Relaxed structures from a DFT study of atomic F adsorbed on hydroxylated monoclinic ZrO2(001), with 7.5 bridging OH per nm²

They can include metastable forms and reference structures, such as a clean host or a free molecule. Learned potentials proposed many of the starting structures, and made any amorphous part.

A slab (FH16O72Zr32, net moment 1 μB), relaxed in r2SCAN+rVV10 with the first 36 atoms held:
121
Lattice="10.2553 0 0 0 10.4642 0 0 0 29" pbc="T T F"
H 3.344 1.965 5.001
H 8.471 1.965 5.001
H 3.344 7.197 5
H 8.47 7.197 5.002
O 3.894 1.322 5.456
O 9.021 1.323 5.457
O 3.893 6.554 5.456
O 9.021 6.554 5.457
H 0.603 0.282 5.557
H 5.73 0.278 5.562
H 0.602 5.511 5.561
H 5.73 5.51 5.561
O 4.349 3.903 5.783
O 9.478 3.904 5.783
O 4.349 9.136 5.783
O 9.477 9.136 5.783
O 1.222 0.825 6.076
O 6.349 0.824 6.078
O 1.222 6.057 6.077
O 6.349 6.056 6.077
Zr 3.026 5.014 6.702
Zr 8.153 5.014 6.702
Zr 3.026 10.246 6.702
Zr 8.154 10.246 6.702
Zr 5.121 2.435 6.93
Zr 10.249 2.435 6.93
Zr 5.122 7.667 6.93
Zr 10.249 7.667 6.93
O 1.74 3.493 7.247
O 6.868 3.492 7.246
O 1.74 8.725 7.247
O 6.868 8.724 7.247
O 3.649 1.244 8.036
O 8.777 1.244 8.037
O 3.649 6.476 8.036
O 8.777 6.476 8.037
O 4.069 3.923 8.335
O 9.196 3.924 8.337
O 4.066 9.156 8.343
O 9.199 9.157 8.341
O 0.865 1.633 8.843
O 5.988 1.637 8.844
O 0.862 6.869 8.84
O 5.992 6.87 8.838
Zr 2.498 2.801 9.24
Zr 7.624 2.798 9.237
Zr 2.491 8.036 9.244
Zr 7.624 8.032 9.24
Zr 4.757 0.224 9.678
Zr 9.895 0.221 9.681
Zr 4.761 5.457 9.671
Zr 9.882 5.457 9.673
O 1.304 4.276 9.994
O 6.438 4.279 9.989
O 1.313 9.51 10.013
O 6.439 9.514 9.992
O 3.185 1.338 10.641
O 8.32 1.336 10.631
O 3.184 6.57 10.627
O 8.315 6.57 10.625
O 3.657 3.88 10.91
O 8.781 3.877 10.921
O 3.658 9.115 10.937
O 8.79 9.113 10.926
O 0.412 0.934 11.571
O 5.534 0.931 11.559
O 0.407 6.172 11.552
O 5.53 6.163 11.552
Zr 2.097 5.009 11.859
Zr 7.213 4.991 11.873
Zr 2.105 10.226 11.907
Zr 7.215 10.214 11.878
Zr 4.347 2.421 12.31
Zr 9.453 2.409 12.304
Zr 4.344 7.653 12.32
Zr 9.482 7.657 12.313
O 0.848 3.578 12.693
O 5.991 3.569 12.688
O 0.89 8.79 12.705
O 6.011 8.77 12.676
O 7.886 1.284 13.224
O 2.762 6.536 13.222
O 7.906 6.517 13.215
O 2.764 1.309 13.265
O 3.195 4.004 13.471
O 8.332 3.966 13.508
O 3.241 9.213 13.548
O 8.341 9.199 13.507
O 10.203 1.743 14.312
O 5.075 1.764 14.282
O 5.088 6.948 14.301
O 10.218 6.986 14.311
Zr 1.666 2.839 14.558
Zr 6.846 2.782 14.625
Zr 1.728 8.001 14.62
Zr 6.843 7.992 14.6
Zr 8.915 0.203 14.868
Zr 3.84 0.261 14.92
Zr 3.806 5.432 14.863
Zr 8.934 5.45 14.852
O 5.638 4.416 15.438
O 0.521 4.456 15.425
O 5.636 9.62 15.352
O 0.468 9.603 15.454
O 2.194 1.205 15.777
O 7.623 1.345 15.792
O 2.433 6.495 15.774
O 7.614 6.552 15.785
H 1.149 5.075 15.854
H 1.089 10.231 15.878
O 2.991 3.76 16.004
H 6.252 4.972 15.951
F 2.93 9.108 16.035
H 6.165 10.088 16.018
O 8.094 3.907 16.085
O 8.039 9.127 16.094
H 3.519 3.109 16.492
H 8.609 3.255 16.568
H 8.58 8.486 16.563
O 4.109 1.183 16.857
H 3.652 0.743 17.585

A slab (FH16O72Zr32, net moment 1 μB), relaxed in r2SCAN+rVV10 with the first 36 atoms held:
121
Lattice="10.2553 0 0 0 10.4642 0 0 0 29" pbc="T T F"
H 3.344 1.965 5.001
H 8.471 1.965 5.001
H 3.344 7.197 5
H 8.47 7.197 5.002
O 3.894 1.322 5.456
O 9.021 1.323 5.457
O 3.893 6.554 5.456
O 9.021 6.554 5.457
H 0.603 0.282 5.557
H 5.73 0.278 5.562
H 0.602 5.511 5.561
H 5.73 5.51 5.561
O 4.349 3.903 5.783
O 9.478 3.904 5.783
O 4.349 9.136 5.783
O 9.477 9.136 5.783
O 1.222 0.825 6.076
O 6.349 0.824 6.078
O 1.222 6.057 6.077
O 6.349 6.056 6.077
Zr 3.026 5.014 6.702
Zr 8.153 5.014 6.702
Zr 3.026 10.246 6.702
Zr 8.154 10.246 6.702
Zr 5.121 2.435 6.93
Zr 10.249 2.435 6.93
Zr 5.122 7.667 6.93
Zr 10.249 7.667 6.93
O 1.74 3.493 7.247
O 6.868 3.492 7.246
O 1.74 8.725 7.247
O 6.868 8.724 7.247
O 3.649 1.244 8.036
O 8.777 1.244 8.037
O 3.649 6.476 8.036
O 8.777 6.476 8.037
O 4.07 3.922 8.333
O 9.195 3.923 8.335
O 4.064 9.156 8.345
O 9.2 9.156 8.341
O 0.869 1.63 8.843
O 5.989 1.633 8.839
O 0.863 6.868 8.835
O 5.994 6.867 8.835
Zr 2.5 2.8 9.242
Zr 7.622 2.797 9.233
Zr 2.488 8.038 9.244
Zr 7.624 8.031 9.24
Zr 4.756 0.225 9.68
Zr 9.901 0.218 9.682
Zr 4.761 5.456 9.669
Zr 9.879 5.459 9.669
O 1.303 4.276 9.987
O 6.434 4.276 9.989
O 1.313 9.504 10.026
O 6.435 9.509 9.992
O 8.323 1.335 10.627
O 3.184 6.572 10.624
O 8.315 6.569 10.625
O 3.182 1.335 10.657
O 3.656 3.877 10.904
O 8.774 3.879 10.914
O 3.659 9.12 10.943
O 8.79 9.112 10.928
O 5.544 0.939 11.543
O 0.416 6.185 11.536
O 5.529 6.17 11.547
O 0.417 0.938 11.571
Zr 2.102 5.016 11.841
Zr 7.206 4.991 11.872
Zr 2.111 10.229 11.929
Zr 7.213 10.21 11.876
Zr 4.346 2.405 12.323
Zr 9.442 2.405 12.286
Zr 4.344 7.662 12.32
Zr 9.487 7.652 12.315
O 0.825 3.602 12.678
O 5.971 3.586 12.697
O 0.887 8.797 12.718
O 6.014 8.769 12.679
O 7.886 1.28 13.217
O 2.772 6.535 13.219
O 7.909 6.514 13.213
O 2.752 1.312 13.313
O 3.182 4.007 13.451
O 8.325 3.958 13.502
O 8.342 9.193 13.509
O 3.244 9.222 13.557
O 5.101 1.727 14.243
O 10.198 1.739 14.284
O 5.096 6.93 14.299
O 10.232 6.96 14.301
Zr 1.626 2.872 14.523
Zr 6.847 2.765 14.62
Zr 1.755 7.981 14.607
Zr 6.849 7.988 14.598
Zr 3.837 5.401 14.843
Zr 8.934 5.444 14.85
Zr 8.921 0.195 14.864
Zr 3.833 0.278 15.013
O 0.529 4.47 15.442
O 0.456 9.569 15.438
O 5.619 9.585 15.364
O 5.645 4.396 15.459
O 2.027 1.228 15.801
O 7.639 1.336 15.784
H 1.167 5.098 15.847
O 2.48 6.451 15.783
O 7.62 6.55 15.785
O 3.023 3.658 15.961
H 6.266 4.944 15.972
H 6.136 10.053 16.041
O 8.104 3.897 16.078
O 2.891 9.091 16.099
O 8.032 9.126 16.095
H 1.028 10.024 16.079
H 3.55 3.059 16.509
H 8.603 3.253 16.586
H 8.572 8.478 16.557
H 3.347 8.547 16.745
F 4.282 1.122 16.761
